Relaxed structures: Cmcm TaB(010) on Cmcm NbB(010)

1 cell of TaB(010) on 1 of NbB(010), with [001] along [001]; the film is strained by +0.6% and +0.4% in the plane and −0.1% along its normal. The learned potential PET-MAD placed the film on the substrate, for up to three pairs of terminations. DFT then relaxed up to 6 Å on each side of the interface, with the rest of the substrate held and the rest of the film rigid, and the same atoms of each slab alone.

The interface (12 B, 6 Nb and 6 Ta atoms), relaxed in r2SCAN+rVV10:
24
Lattice="3.1642 0 0 0 3.2922 0 0 0 38.4" pbc="T T F"
Nb 0.788 3.291 7.169
B 2.37 1.641 7.906
B 0.789 1.645 8.89
Nb 2.374 3.29 9.65
Nb 0.791 1.647 11.467
B 2.373 0 12.221
B 0.791 0 13.247
Nb 2.373 1.646 14
Nb 0.791 0 15.826
B 2.373 1.647 16.579
B 0.791 1.647 17.606
Nb 2.373 0.001 18.362
Ta 0.791 1.647 20.169
B 2.374 0.001 20.917
B 0.791 0.001 21.96
Ta 2.374 1.647 22.695
Ta 0.792 0.001 24.504
B 2.373 1.647 25.238
B 0.791 1.647 26.286
Ta 2.374 0.002 27.007
Ta 0.792 1.645 28.812
B 2.373 3.292 29.566
B 0.79 3.29 30.553
Ta 2.371 1.647 31.293

The slab of Cmcm NbB(010) alone (6 B and 6 Nb atoms), relaxed in r2SCAN+rVV10:
12
Lattice="3.1642 0 0 0 3.2922 0 0 0 25.6" pbc="T T F"
Nb 0.788 3.291 7.236
B 2.37 1.641 7.973
B 0.789 1.645 8.957
Nb 2.374 3.29 9.717
Nb 0.791 1.647 11.534
B 2.373 0 12.288
B 0.791 0 13.314
Nb 2.373 1.646 14.049
Nb 0.791 0.001 15.92
B 2.373 1.647 16.704
B 0.791 1.647 17.653
Nb 2.374 0 18.417

The strained slab of Cmcm TaB(010) alone (6 B and 6 Ta atoms), relaxed in r2SCAN+rVV10:
12
Lattice="3.1642 0 0 0 3.2922 0 0 0 25.6" pbc="T T F"
Ta 0.792 1.651 7.235
B 2.374 0.005 7.965
B 0.792 0.005 8.96
Ta 2.375 1.651 9.714
Ta 0.793 0.005 11.565
B 2.375 1.651 12.279
B 0.792 1.651 13.327
Ta 2.375 0.006 14.048
Ta 0.793 1.649 15.853
B 2.374 0.003 16.607
B 0.791 0.002 17.594
Ta 2.372 1.65 18.334
